Relaxed point defects in NaGeS2 (P2/m)

Each is one defect in a periodic cell, named by the atoms that it adds and removes. Nearby atoms may have rearranged, and its site needn't be the most stable one. Unless it was free, the lattice is the bulk crystal's, which may come from another functional.

One interstitial S atom (Ge12Na12S25, charge -2), loosely relaxed in r2SCAN:
49
Lattice="-2.2004 7.2411 6.4205 -8.3782 -7.2411 0.438 6.1777 -7.2411 5.9825" pbc="T T T"
S -2.514 -3.673 1.539
S -7.971 -6.077 1.83
S -6.305 -4.875 2.197
Na -0.977 -1.728 2.932
Na -1.149 -5.404 3.203
Na -1.525 1.747 3.243
S -3.966 -11.982 4.571
S 0.241 -3.534 4.846
S -3.841 -1.886 4.822
S -3.664 -8.777 4.942
S 0.246 -7.132 4.867
S -3.801 -5.354 4.861
S 0.193 0.009 4.883
S -3.893 1.563 4.866
S -8.228 -3.725 5.312
S -8.064 -0.013 5.444
Na 2.2 -5.322 5.927
Na 2.02 -9.052 6.059
Na 2.088 -1.755 6.089
Ge -3.52 3.476 6.148
Ge -3.337 -10.732 6.212
Ge -3.355 -3.602 6.229
Ge -3.438 -0.146 6.239
Ge -3.318 -7.053 6.316
Ge -0.943 -3.564 6.646
Ge -1.043 -0.089 6.644
Na -6.436 1.797 6.638
Ge -1.098 3.466 6.646
Ge -0.903 -10.595 6.681
Ge -0.913 -7.009 6.687
Na -6.425 -5.419 6.682
Na -6.462 -1.886 6.723
Ge -9.663 -0.626 6.823
S 3.809 -7.307 7.033
S 3.736 -3.507 7.51
S -0.466 -8.77 8.026
S -4.645 -7.162 8.025
S -0.373 -5.262 8.04
S -4.621 -3.625 7.967
S -0.528 -1.807 8.04
S -4.697 -0.054 7.988
S -0.664 1.67 8.026
S -0.475 5.1 8.054
Na -3.198 -9.024 9.614
Na -3.388 -1.775 9.707
Na -3.566 -5.424 9.954
S 1.947 -2.451 10.539
S -1.947 -3.532 11.275
Ge 2.596 -0.224 11.399

One interstitial S atom (Ge12Na12S25, charge -4), loosely relaxed in r2SCAN:
49
Lattice="-2.2004 7.2411 6.4205 -8.3782 -7.2411 0.438 6.1777 -7.2411 5.9825" pbc="T T T"
S -2.386 -3.66 1.476
S -7.23 -5.999 2.172
S -5.406 -3.628 2.837
Na -1.126 -1.846 3.184
Na -1.273 1.673 3.224
Na -1.29 -5.458 3.306
S -4.553 -6.329 4.344
S -3.897 -1.453 4.643
S 0.343 -3.627 4.801
S -3.769 1.805 4.816
S 0.139 -7.254 4.883
S 0.156 -0.046 4.887
S -3.596 -9.454 4.98
S -8.131 -3.692 5.17
S -8.217 -0.063 5.375
Ge -3.482 -3.695 5.524
Ge 4.894 -7.479 5.707
Ge -3.644 -7.359 5.977
Na 2.008 -1.887 6.093
Ge -3.379 3.593 6.117
Na 1.86 -5.464 6.22
Ge -3.396 0.004 6.21
Na -6.318 -5.487 6.34
Na -6.272 -1.863 6.308
Ge -1.141 -3.379 6.443
Ge -3.18 -11.047 6.538
Ge -1.298 -6.99 6.519
Ge -0.971 3.518 6.526
Na 1.648 -9.12 6.709
Ge -1.012 -0.028 6.701
Ge -9.51 -0.315 7.09
Ge -0.779 -10.892 7.236
S 3.592 -7.347 7.435
Na -6.698 1.709 7.396
S -4.543 -3.681 7.531
S 3.608 -3.733 7.598
S -4.78 -7.321 7.864
S -0.771 -5.197 7.851
S -0.432 -1.725 8.049
S -4.66 -0.067 7.971
S -0.541 1.799 7.973
S -0.998 -8.532 8.051
S -8.843 -2.064 8.397
Na -3.4 -9.035 9.57
Na -3.318 -5.45 9.55
Na -3.342 -1.965 9.686
S 2.185 -1.938 10.694
S -5.802 -5.534 11.397
S -2.038 -3.722 11.654

One interstitial S atom (Ge12Na12S25, charge +3, atomic moments summing to 0.6 μB), loosely relaxed in r2SCAN:
49
Lattice="-2.2004 7.2411 6.4205 -8.3782 -7.2411 0.438 6.1777 -7.2411 5.9825" pbc="T T T"
S -2.552 -2.475 1.311
S -2.459 -0.342 1.381
S -6.748 -5.428 2.138
S -6.698 -8.992 2.155
Na -0.967 1.73 3.312
Na -0.78 -5.276 3.359
Na -0.716 -1.84 3.404
S 4.46 -5.301 4.478
S -3.435 -2.114 4.587
S -3.68 -5.618 4.722
S -3.944 -9.1 5.021
S 0.215 -7.212 4.979
Na -6.213 -1.796 5.032
S 0.476 -3.599 5.13
S 0.219 -0.024 5.098
S -8.193 -3.609 5.342
S -4.198 2.32 5.279
Ge 5.141 -7.089 5.618
Ge -3.154 -3.82 5.966
Ge -3.256 4.152 6.101
Ge -3.488 -0.404 6.233
Ge -3.37 -7.284 6.273
Na 1.956 -5.54 6.324
Ge -3.496 -10.853 6.409
Na -6.421 -5.409 6.465
Na 1.987 -1.759 6.554
Na -6.839 1.947 6.6
Ge -0.924 3.725 6.738
Ge -1.108 -10.842 6.807
Ge -0.987 -7.266 6.772
Ge -0.873 -3.705 6.804
Ge -1.09 -0.031 6.798
Ge -9.281 0.005 7.18
S -4.375 1.66 7.282
S 3.64 -3.811 7.733
S -4.659 -3.535 7.692
S -4.962 -1.467 7.664
S -4.675 -7.017 7.969
S -0.614 -9.062 8.148
S -0.658 1.874 8.078
S -0.553 -5.505 8.188
S -0.68 -1.878 8.201
Na -3.295 -9.009 9.558
Na -3.333 -5.377 9.7
Na -3.536 -1.731 9.967
S 2.597 -1.489 10.542
Na -0.128 -1.912 11.217
S -2.01 -7.209 11.311
S -2.227 -3.578 11.368

Na in place of one Ge atom (Ge11Na13S24, charge +1), relaxed in r2SCAN:
48
Lattice="-2.2004 7.2411 6.4205 -8.3782 -7.2411 0.438 6.1777 -7.2411 5.9825" pbc="T T T"
S -7.804 -5.794 1.626
S -2.325 -3.535 1.721
S -6.491 -9.393 2.353
Na -0.768 -1.752 3.092
Na -0.865 -5.569 3.182
Na -1.325 1.953 3.37
S -3.999 -8.969 4.578
S -3.817 -5.409 4.657
S 0.317 -3.725 4.778
S -3.909 -1.733 4.761
S 0.26 0.103 4.781
S 0.291 -7.633 4.918
S -3.796 1.976 4.967
S -8.132 -3.329 5.431
Ge -3.719 -10.731 5.971
Ge -3.499 -7.25 6.008
Ge -3.392 -3.588 6.029
Na 1.865 -1.786 5.99
Ge 4.875 -6.794 6.095
Na 1.807 -5.545 6.2
Ge -3.353 0.021 6.157
Na -6.38 -5.37 6.437
Ge -1.126 -7.407 6.536
Ge -1.007 -3.72 6.466
Ge -3.183 3.665 6.454
Ge -1.401 -11.01 6.589
Na 1.956 -9.132 6.581
Na -9.043 -0.704 6.562
Ge -0.954 -0.062 6.557
Ge -0.804 3.544 6.911
Na -6.313 -1.892 7.104
S 3.486 -3.595 7.339
Na -6.162 1.819 7.272
S -4.77 -7.288 7.748
S 3.532 -7.18 7.707
S -4.562 -3.716 7.845
S -0.705 -5.562 7.851
S -0.548 -1.942 7.857
S -0.846 -9.25 7.978
S -4.473 -0.075 8.014
S -0.422 1.573 8.031
Na -3.438 -5.584 9.344
Na -3.49 -9.144 9.406
Na -3.084 -2 9.429
S 2.152 1.819 10.781
S -1.561 -6.072 11.195
S 2.964 -1.458 11.237
S -1.898 -4.05 11.478

Na in place of one Ge atom (Ge11Na13S24, charge -1), relaxed in r2SCAN:
48
Lattice="-2.2004 7.2411 6.4205 -8.3782 -7.2411 0.438 6.1777 -7.2411 5.9825" pbc="T T T"
S -1.698 0.022 1.26
S -2.45 -3.594 1.448
Na -7.263 -7.233 2.047
S 1.877 -2.448 2.032
S -6.471 -4.793 2.449
Na -1.049 -5.454 3.094
Na -0.953 -1.957 3.111
Na -0.977 1.995 3.187
S -3.868 -5.434 4.706
S -3.897 -1.835 4.679
S -3.72 1.821 4.733
S -3.702 -9.049 4.766
S 0.255 -0.025 4.778
S 0.309 -7.232 4.868
S 0.264 -3.678 4.874
S -8.082 -3.528 5.412
Na 2.146 -5.464 6.012
Ge -3.445 -0.043 6.047
Ge -3.327 -10.905 6.14
Na 2.107 -9.041 6.065
Ge -3.389 -7.204 6.103
Ge -3.435 -3.619 6.064
Na 2.005 -1.837 6.083
Ge -3.346 3.656 6.132
Ge -1.064 -0.098 6.502
Ge -1.019 -7.151 6.577
Na -6.437 -5.433 6.608
Ge -1.048 -3.644 6.573
Ge -0.932 -10.817 6.759
Ge -0.956 3.609 6.752
Na -6.586 1.897 7.043
Na -6.586 -1.897 7.081
S 3.696 -3.637 7.398
S -4.672 -7.247 7.839
S -4.692 -0.008 7.824
S -4.608 -3.64 7.873
S -0.636 -1.851 7.921
S -0.7 1.597 7.911
S -0.706 -8.85 7.986
S -0.657 -5.385 7.993
Na -3.343 -9.065 9.584
Na -3.329 -5.422 9.617
Na -3.245 -1.842 9.608
S 2.226 -1.901 10.619
S 2.258 1.906 10.604
S -1.905 -3.662 11.371
Ge 3.084 0.002 11.642
S -3.15 -7.252 11.726

Na in place of one Ge atom (Ge11Na13S24, charge -3), relaxed in r2SCAN:
48
Lattice="-2.2004 7.2411 6.4205 -8.3782 -7.2411 0.438 6.1777 -7.2411 5.9825" pbc="T T T"
S -2.569 -3.703 1.472
S 1.583 -2.274 1.975
S -6.776 -4.998 2.336
Na -1.145 -5.439 3.142
Na -1.069 -1.838 3.057
Na -1.04 1.833 3.1
S -3.802 -1.872 4.717
S -3.827 -12.555 4.838
S -3.817 -8.963 4.822
S -3.854 -5.434 4.793
S -3.749 1.765 4.765
S 0.169 -7.171 4.93
S 0.223 -3.629 4.877
S 0.252 -0.053 4.87
S -8.243 -3.714 5.461
Ge 5.253 -7.243 5.901
Na 2.055 -9.001 6.122
Na 2.132 -5.438 6.057
Na 2.023 -1.837 6.081
Ge -3.416 -0.056 6.099
Ge -3.362 -10.822 6.205
Ge -3.437 -7.199 6.225
Ge -3.414 -3.636 6.154
Na -6.337 -1.839 6.168
Na -6.339 1.834 6.215
Ge -3.406 3.596 6.197
Ge -1.03 -3.655 6.624
Ge -1.042 -0.096 6.598
Ge -1.056 -7.155 6.717
Na -6.485 -5.433 6.699
Ge -0.985 -10.769 6.778
Ge -1.051 3.542 6.838
Na -8.702 -0.032 7.437
S 3.667 -7.234 7.492
S 3.687 -3.551 7.49
S -4.694 -0.041 7.835
S -4.761 -7.214 7.931
S -4.701 -3.61 7.879
S -0.646 -1.866 7.997
S -0.656 -8.89 8.063
S -0.675 -5.352 8.078
S -0.68 1.574 8.059
Na -3.406 -1.804 9.646
Na -3.3 -8.982 9.786
Na -3.345 -5.496 9.819
S 2.317 -1.913 10.82
S -1.65 -7.224 10.983
S -2.013 -3.506 11.357

Na in place of one S atom (Ge12Na13S23, charge +3), relaxed in r2SCAN:
48
Lattice="-2.2004 7.2411 6.4205 -8.3782 -7.2411 0.438 6.1777 -7.2411 5.9825" pbc="T T T"
S -2.599 -3.734 1.376
S -6.864 -5.518 1.962
Na -1.268 -1.915 2.96
Na -1.156 1.789 3.014
Na -1.114 -5.166 3.417
Na -5.634 -7.297 3.738
S -3.896 -1.885 4.616
S -3.912 1.832 4.554
S -3.701 -8.977 4.831
S 0.222 -7.113 4.892
S -3.725 -5.425 4.853
S 0.255 -3.117 5.026
S -8.062 -0.118 5.277
S -8.107 -4.163 5.465
Ge 4.93 -7.251 5.619
Ge -3.327 0 5.675
Na 1.931 -9.021 6.131
Na 1.977 -5.303 6.065
Ge -3.502 3.576 6.084
Ge -3.399 -10.867 6.16
Ge -3.444 -3.572 6.198
Na -6.451 -2.082 6.233
Ge -3.341 -7.213 6.285
Na -6.428 1.773 6.424
Ge -1.003 -10.826 6.621
Ge -1.127 3.456 6.628
Ge -0.959 -7.182 6.692
Ge -1.064 -3.492 6.701
Ge -9.443 -0.046 6.929
Na 1.831 -1.847 7.061
S 3.692 -7.258 7.382
Ge -1.65 0.013 7.357
S 3.751 -3.643 7.48
Na -6.55 -5.341 7.633
S -3.943 0.051 7.845
S -4.698 -3.434 7.932
S -0.761 5.373 7.904
S -0.556 -9.047 8.025
S -4.629 -7.222 8.01
S -0.575 -5.317 8.012
S -0.742 -1.81 8.296
S -0.784 1.866 8.296
Na -3.178 -9.169 9.601
Na -3.224 -5.415 9.6
Na -3.343 -1.847 9.821
S 2.385 -1.861 10.681
S -6.025 -5.391 11.149
S -1.938 -3.637 11.313

Na in place of one S atom (Ge12Na13S23, charge -1), loosely relaxed in r2SCAN:
48
Lattice="-2.2004 7.2411 6.4205 -8.3782 -7.2411 0.438 6.1777 -7.2411 5.9825" pbc="T T T"
Ge -7.326 -7.422 1.044
S -2.615 -3.617 1.303
S 1.361 -2.207 1.627
S -7.08 -6.299 2.878
Na -1.509 -1.821 3.013
Na -1.215 -5.304 3.088
Na -1.271 1.786 3.113
Na 1.951 -1.119 4.156
S -3.905 1.787 4.625
S -3.951 -1.836 4.733
S -3.693 -8.926 4.799
S 0.215 -6.955 4.787
S -3.912 -5.37 4.795
S 0.138 -3.199 4.84
S -8.102 -3.901 5.352
S -8.302 -0.021 5.658
Ge 4.927 -7.212 5.809
Na 1.905 -8.919 5.961
Na 2.052 -5.158 5.954
Ge -3.482 3.542 6.026
Ge -3.485 -3.575 6.143
Ge -3.3 -0.004 6.068
Ge -3.092 -10.779 6.249
Ge -3.346 -7.133 6.166
Ge -0.777 -0.05 6.308
Na -6.38 1.82 6.291
Na -6.392 -1.804 6.549
Ge -0.953 -7.033 6.608
Ge -1.104 -3.462 6.62
Ge -1.122 3.376 6.573
Ge -0.591 -10.901 6.8
Na -6.5 -5.346 7.167
S 3.451 -7.175 7.4
S 3.854 -3.563 7.478
S -4.636 0.067 7.773
S -0.529 -5.206 7.939
S -0.507 -8.733 7.957
S -4.601 -7.177 7.951
S -4.67 -3.529 7.953
Na 1.873 -1.858 8.005
S -0.878 -1.694 8.006
S -0.789 1.642 7.967
Na -3.007 -9.049 9.601
Na -3.365 -1.648 9.626
Na -3.342 -5.364 9.767
S 2.408 -1.781 10.754
S -1.925 -3.456 11.146
S -5.933 -5.422 11.273

Ge in place of one Na atom (Ge13Na11S24, charge +1), loosely relaxed in r2SCAN:
48
Lattice="-2.2004 7.2411 6.4205 -8.3782 -7.2411 0.438 6.1777 -7.2411 5.9825" pbc="T T T"
S -2.467 -3.642 1.465
S -2.398 0.01 1.589
S -6.763 -9.083 2.029
S -7.034 -5.44 2.144
Ge -1.123 1.805 3.141
Na -1.07 -5.454 3.188
Na -1.072 -1.894 3.199
S -3.657 1.812 4.729
S -3.882 -9.06 4.827
S -3.789 -5.449 4.791
S -3.782 -1.835 4.753
S 0.239 0.019 4.813
S 0.26 -7.266 4.928
S 0.307 -3.642 4.901
S -8.161 -3.628 5.263
S -8.117 0.022 5.397
Ge 4.974 -7.26 5.742
Ge -3.367 -0.04 6.13
Ge -3.42 -10.849 6.191
Na 1.953 -9.073 6.227
Ge -3.422 -7.247 6.197
Ge -3.381 -3.632 6.159
Na 1.972 -1.802 6.183
Ge -3.39 3.64 6.156
Na 1.959 -5.454 6.251
Na -6.372 -5.42 6.584
Ge -0.99 -3.631 6.624
Na -6.364 -1.814 6.597
Ge -0.994 -0.001 6.604
Na -6.341 1.799 6.583
Ge -1.008 3.606 6.619
Ge -1.054 -10.838 6.689
Ge -1.029 -7.249 6.653
Ge -9.412 -0.028 7.108
S 3.755 -3.656 7.575
S -4.707 -7.243 7.929
S -4.654 -3.616 7.898
S -4.638 0.009 7.862
S -0.629 -5.435 8.029
S -0.553 -1.799 7.976
S -0.573 1.801 7.979
S -0.643 -9.046 8.068
Na -3.301 -8.985 9.62
Na -3.315 -5.421 9.618
Na -3.275 -1.819 9.603
S 2.299 -1.798 10.784
S 2.325 1.806 10.841
S -1.959 -3.658 11.399

Ge in place of one Na atom (Ge13Na11S24, charge +3), relaxed in r2SCAN:
48
Lattice="-2.2004 7.2411 6.4205 -8.3782 -7.2411 0.438 6.1777 -7.2411 5.9825" pbc="T T T"
S -2.901 -3.703 1.38
S -2.249 -0.047 1.451
S 1.568 -1.851 1.654
S -6.195 -5.455 1.909
Na -1.093 1.814 3.204
Na -1.269 -5.417 3.312
Na -1.16 -1.785 3.324
S -3.615 -9.076 4.791
S 0.219 -7.27 4.842
S -3.848 -5.461 4.836
S -3.947 -1.844 4.801
S 0.255 -3.598 4.883
S -4.376 1.832 4.939
S 0.096 0.057 4.987
S -8.325 -3.57 5.4
S -7.673 0.088 5.465
Ge 5.142 -7.221 5.657
Ge -3.223 -10.895 6.114
Na 2.032 -8.809 6.134
Na 2.046 -5.41 6.107
Ge -3.373 -7.254 6.218
Ge -3.414 -3.643 6.192
Na 1.993 -1.811 6.199
Ge -3.601 -0.042 6.155
Ge -3.577 3.677 6.167
Ge -0.981 -7.221 6.639
Ge -1.023 -3.605 6.614
Ge -6.382 1.81 6.632
Ge -0.797 -10.826 6.674
Na -6.442 -5.454 6.728
Na -6.428 -2.047 6.692
Ge -1.173 0.039 6.713
Ge -1.163 3.595 6.736
Ge -9.199 -0.053 7.098
S 3.89 -3.68 7.405
S -5.104 0.129 7.816
S -0.448 -9.024 8.026
S -4.649 -7.261 7.95
S -0.549 -5.402 7.991
S -4.612 -3.583 7.989
S -0.778 -1.779 8.034
S -0.847 1.816 8.128
Na -3.228 -9.074 9.5
Na -3.131 -5.441 9.521
Na -3.285 -1.815 9.635
S 2.412 -1.77 10.731
S -5.749 -5.437 11.13
S -1.491 -3.751 11.435

Ge in place of one Na atom (Ge13Na11S24, charge -1), loosely relaxed in r2SCAN:
48
Lattice="-2.2004 7.2411 6.4205 -8.3782 -7.2411 0.438 6.1777 -7.2411 5.9825" pbc="T T T"
Ge -7.237 -7.226 1.324
S -2.443 -3.661 1.368
S -5.693 -4.744 2.045
Na -1.14 -5.416 3.113
Na -1.126 -1.851 3.089
Na -1.201 1.714 3.2
S -3.915 -1.906 4.74
S -3.734 1.715 4.655
S 0.215 -7.183 4.834
S -3.857 -5.502 4.808
S 0.221 -0.064 4.841
S -3.647 -9.122 4.886
S 0.215 -3.622 4.88
S -8.106 -3.666 5.264
S -8.295 0.084 5.75
Ge 5.047 -7.402 5.833
Na 2.098 -5.411 6.043
Ge -3.405 3.562 6.023
Na 2.035 -9.028 6.07
Ge -3.457 -3.662 6.149
Ge -3.486 -0.068 6.069
Ge -3.373 -7.256 6.223
Na 2.019 -1.857 6.17
Ge -3.216 -10.936 6.298
Ge -6.658 1.867 6.469
Ge -0.996 -7.127 6.621
Na -6.441 -5.477 6.637
Ge -1.061 -3.621 6.613
Ge -1.094 -0.095 6.559
Ge -1.035 3.508 6.563
Na -6.543 -1.856 6.73
Ge -0.775 -10.701 6.751
S 3.565 -7.279 7.454
S 3.8 -3.621 7.531
S -4.788 0.034 7.809
S -4.672 -7.26 7.949
S -4.693 -3.638 7.918
S -0.701 1.668 7.928
S -0.52 -8.813 8.024
S -0.623 -5.356 8.023
S -0.665 -1.839 7.986
S -0.611 5.039 8.117
Na -3.392 -1.75 9.562
Na -3.388 -5.437 9.73
Na -3.367 -9.009 9.763
S 2.258 -1.909 10.674
S -1.948 -3.501 11.228
S -5.879 -5.432 11.323

Ge in place of one Na atom (Ge13Na11S24, charge -3), loosely relaxed in r2SCAN:
48
Lattice="-2.2004 7.2411 6.4205 -8.3782 -7.2411 0.438 6.1777 -7.2411 5.9825" pbc="T T T"
S -2.294 -3.572 1.458
S -2.386 -0.086 1.626
S -6.968 -5.204 2.2
S -6.175 -8.492 2.289
Na -0.891 -5.453 2.993
Na -0.584 -1.849 3.029
Na -1.019 1.754 3.38
S 4.565 -5.389 4.576
S -3.781 -2.143 4.567
S -3.827 -5.598 4.752
S -4.048 -9.143 4.908
S 0.255 -7.27 4.866
S 0.36 -3.728 4.903
S 0.493 -0.094 4.928
Ge -3.26 0.028 5.423
S -8.106 -3.63 5.468
Ge -3.49 3.457 5.839
Na 2.132 -9.195 5.874
Ge 5.143 -7.232 5.905
Ge -3.383 -3.73 6.047
Ge -3.454 -7.335 6.159
Na 1.998 -5.556 6.332
Ge -3.518 -10.828 6.38
Na 1.933 -1.864 6.414
Ge -1.026 -0.208 6.512
Ge -1.055 -7.318 6.59
Ge -1.008 -3.744 6.588
Na -6.406 -1.735 6.603
Ge -1.153 -10.744 6.782
Na -6.503 -5.446 6.824
Ge -1.075 3.63 6.815
Ge -6.023 1.893 6.966
Ge -9.193 0.149 7.276
S -4.408 0.073 7.425
S 3.586 -3.666 7.702
S -4.604 -3.611 7.848
S -4.614 -7.263 7.984
S -0.661 -5.551 7.958
S -0.545 -2.06 8.012
S -0.596 1.483 7.962
S -0.621 -8.959 8.101
Na -3.21 -1.739 9.383
Na -3.394 -5.395 9.674
Na -3.329 -9.039 9.828
S 0.861 -4.712 10.821
S 2.438 -1.571 10.808
S -1.958 -7.069 11.352
S -2.288 -3.499 11.352

Ge in place of one Na atom (Ge13Na11S24, charge +2, atomic moments summing to 0.7 μB), relaxed in r2SCAN:
48
Lattice="-2.2004 7.2411 6.4205 -8.3782 -7.2411 0.438 6.1777 -7.2411 5.9825" pbc="T T T"
S -2.774 -3.637 1.431
S 1.558 -1.838 1.636
S -6.349 -5.44 1.945
Na -1.092 1.816 3.201
Na -1.247 -5.406 3.271
Na -1.156 -1.793 3.289
S -3.651 -9.063 4.794
S 0.228 -7.236 4.843
S -3.843 -5.447 4.828
S -3.922 -1.84 4.813
S 0.252 -3.597 4.887
S -4.229 1.821 4.905
S 0.13 0.038 4.973
S -8.267 -3.606 5.392
S -7.797 0.018 5.414
Ge 5.116 -7.22 5.677
Ge -3.251 -10.882 6.128
Na 2.028 -8.86 6.118
Na 2.045 -5.409 6.103
Ge -3.374 -7.243 6.207
Ge -3.415 -3.64 6.199
Na 1.993 -1.808 6.196
Ge -3.56 -0.038 6.178
Ge -3.534 3.657 6.181
Ge -0.839 -10.826 6.65
Ge -0.981 -7.225 6.632
Ge -1.022 -3.615 6.623
Ge -6.384 1.809 6.634
Na -6.439 -5.458 6.733
Na -6.423 -2.001 6.717
Ge -1.147 0.025 6.699
Ge -1.131 3.595 6.712
Ge -9.237 -0.033 7.085
S 3.879 -7.255 7.439
S 3.852 -3.657 7.418
S -4.644 -7.264 7.946
S -4.962 0.062 7.881
S -0.475 -9.026 8.018
S -0.554 -5.415 7.998
S -4.622 -3.622 7.988
S -0.744 -1.792 8.033
S -0.796 1.812 8.106
Na -3.237 -9.071 9.544
Na -3.149 -5.45 9.559
Na -3.293 -1.812 9.628
S 2.421 -1.783 10.75
S -5.799 -5.432 11.148
S -1.631 -3.683 11.372

Ge in place of one Na atom (Ge13Na11S24, charge -2, atomic moments summing to 0.6 μB), loosely relaxed in r2SCAN:
48
Lattice="-2.2004 7.2411 6.4205 -8.3782 -7.2411 0.438 6.1777 -7.2411 5.9825" pbc="T T T"
S -2.356 -3.525 1.497
S -2.399 -0.03 1.594
S -6.655 -8.911 2.108
S -6.898 -5.347 2.183
Na -0.951 -5.441 3.045
Na -0.874 -1.822 3.229
Na -0.968 1.74 3.296
S 4.565 -5.361 4.497
S -3.75 -2.141 4.613
S -3.779 -5.573 4.806
S -3.945 -9.11 4.907
S 0.255 -7.264 4.886
S 0.332 -3.71 4.934
S 0.475 -0.071 4.938
S -8.1 -3.627 5.374
S -8.042 0.117 5.425
Ge -3.314 0.071 5.459
Ge 5.073 -7.173 5.842
Na 2.099 -9.121 5.943
Ge -3.521 3.589 5.948
Ge -3.364 -3.716 6.12
Ge -3.416 -7.311 6.215
Ge -3.458 -10.836 6.341
Na 1.991 -5.499 6.325
Na 1.955 -1.852 6.389
Ge -1.049 -0.158 6.53
Ge -1.024 -7.318 6.631
Na -6.345 -1.798 6.572
Ge -0.988 -3.712 6.65
Ge -1.073 3.577 6.671
Ge -1.08 -10.821 6.767
Na -6.461 -5.441 6.793
Ge -6.095 1.9 6.842
Ge -9.295 0.077 7.202
S -4.474 0.104 7.451
S 3.668 -3.658 7.67
S -4.618 -3.593 7.896
S -4.611 -7.246 8.015
S -0.626 -5.542 8.005
S -0.531 -1.988 8.043
S -0.623 1.649 7.954
S -0.582 -9.024 8.088
Na -3.187 -1.759 9.45
Na -3.315 -5.402 9.673
Na -3.274 -9.039 9.755
S 1.047 -4.736 10.748
S 2.438 -1.589 10.798
S -2.123 -3.57 11.386

Ge in place of one S atom (Ge13Na12S23, charge +2), relaxed in r2SCAN:
48
Lattice="-2.2004 7.2411 6.4205 -8.3782 -7.2411 0.438 6.1777 -7.2411 5.9825" pbc="T T T"
S -2.563 -3.618 1.314
S 1.552 -1.824 1.558
S -6.738 -5.399 1.947
Na -1.176 -1.926 2.946
Na -1.419 -5.509 3.001
Na -1.006 1.759 3.077
S -3.769 -9.049 4.628
S -3.83 -5.398 4.589
S -3.685 -1.837 4.637
S -3.671 1.798 4.649
S -0.026 -6.969 4.903
Ge 1.106 -0.445 5.115
S 0.555 -2.879 5.221
S -8.085 -0.103 5.262
S -7.968 -4.117 5.59
Ge 5.044 -7.207 5.668
Ge -3.662 -7.208 5.977
Na 2.052 -5.299 6.037
Ge -3.338 -3.66 5.977
Ge -3.264 -0.027 6.047
Ge -3.329 -10.785 6.067
Ge -3.402 3.581 6.07
Na 1.864 -8.903 6.212
Na -6.247 -1.957 6.344
Na -6.343 1.773 6.391
Ge -0.957 -10.813 6.549
Ge -1.218 -7.133 6.692
Ge -1.023 -3.478 6.72
Ge -1.065 3.538 6.692
Ge -0.877 -0.01 6.757
Ge -9.333 0.002 7.026
S -5.571 -7.318 7.2
S 3.726 -7.2 7.371
S 3.949 -3.59 7.48
S -4.674 -0.082 7.676
S -4.395 -3.713 7.854
S -0.664 -8.971 7.965
S -0.603 -5.348 8.019
Na -6.663 -5.014 8.149
Na 1.743 -2.243 8.085
S -0.945 1.803 8.227
S -0.966 -1.794 8.252
Na -3.431 -1.729 9.618
Na -3.076 -5.361 9.665
Na -2.947 -9.389 9.783
S 2.568 -1.798 10.689
S -5.959 -5.392 11.139
S -1.861 -3.499 11.26

Ge in place of one S atom (Ge13Na12S23, charge +4), relaxed in r2SCAN:
48
Lattice="-2.2004 7.2411 6.4205 -8.3782 -7.2411 0.438 6.1777 -7.2411 5.9825" pbc="T T T"
S -2.397 -3.728 1.283
S -6.818 -5.536 2.183
Na -1.186 -1.92 2.941
Na -1.317 1.834 2.977
Na -1.007 -5.229 3.232
S -3.896 1.815 4.45
Ge -6.561 -6.005 4.602
S -4.006 -1.928 4.565
S -3.796 -9.07 4.797
S 0.212 -7.16 4.815
S -4.081 -5.417 4.765
S 0.217 -3.263 4.89
S -7.905 -4.038 5.214
S -7.996 -0.129 5.426
Ge -3.382 -0.042 5.574
Ge 5.025 -7.317 5.727
Ge -3.383 3.543 5.94
Na 1.953 -9.039 6.141
Na 1.952 -5.365 6.084
Ge -3.504 -3.591 6.144
Ge -3.439 -10.845 6.224
Ge -3.452 -7.256 6.169
Ge -0.991 3.366 6.531
Ge -1.037 -7.154 6.565
Ge -1.083 -3.582 6.579
Na -6.377 -1.983 6.555
Na 1.865 -1.757 6.563
Ge -1.047 -10.743 6.718
Na -6.408 1.76 6.66
Ge -9.34 -0.194 7.099
Ge -1.641 -0.125 7.19
S 3.689 -7.298 7.406
S 3.627 -3.6 7.476
S -3.921 -0.007 7.76
S -0.612 -5.36 7.924
S -0.526 5.144 7.908
S -0.647 -8.915 8.027
S -4.625 -7.244 7.965
S -4.613 -3.488 7.971
S -0.709 -1.906 8.148
S -0.733 1.727 8.11
Na -6.417 -5.351 8.522
Na -3.2 -9.066 9.555
Na -3.093 -5.464 9.643
Na -3.309 -1.907 9.825
S 2.554 -1.825 10.65
S -5.851 -5.454 11.267
S -1.935 -3.68 11.466

Ge in place of one S atom (Ge13Na12S23, charge -2), relaxed in r2SCAN:
48
Lattice="-2.2004 7.2411 6.4205 -8.3782 -7.2411 0.438 6.1777 -7.2411 5.9825" pbc="T T T"
S -2.492 -3.662 1.467
S 1.613 -1.924 1.623
Ge -6.551 -5.426 2.537
Na -1.082 -1.805 3.121
Na -1.125 -5.424 3.171
Na -1.197 1.798 3.165
S -3.815 -8.971 4.789
S -3.784 -5.383 4.784
S -3.802 -1.823 4.778
S -3.803 1.769 4.776
S 0.243 -7.193 4.877
S 0.231 -3.607 4.896
S 0.222 -0.005 4.882
S -8.163 -3.68 5.307
S -8.186 -0.053 5.327
Ge 5.114 -7.289 5.808
Na 1.987 -9.049 6.133
Na 2.087 -5.425 6.096
Na 2.045 -1.816 6.097
Ge -3.419 3.61 6.139
Ge -3.393 -7.216 6.151
Ge -3.405 -3.603 6.181
Ge -3.409 -0.021 6.167
Ge -3.242 -10.84 6.253
Na -6.445 1.804 6.517
Ge -1.01 -7.216 6.644
Na -6.411 -5.433 6.576
Na -6.47 -1.812 6.603
Ge -1.02 -0.033 6.644
Ge -1.031 3.606 6.636
Ge -1.018 -3.608 6.658
Ge -0.823 -10.966 6.829
Ge -9.231 0.117 7.273
S 3.678 -7.273 7.465
S 3.692 -3.597 7.464
S -4.68 -7.199 7.891
S -4.702 -3.606 7.904
S -4.706 -0.005 7.888
S -0.598 -8.931 8.043
S -0.619 -5.396 8.018
S -0.605 -1.824 8.047
S -0.62 1.768 8.01
Na -3.339 -9.057 9.61
Na -3.352 -5.425 9.711
Na -3.388 -1.804 9.681
S 2.321 -1.872 10.759
S -5.896 -5.441 11.305
S -1.983 -3.564 11.302
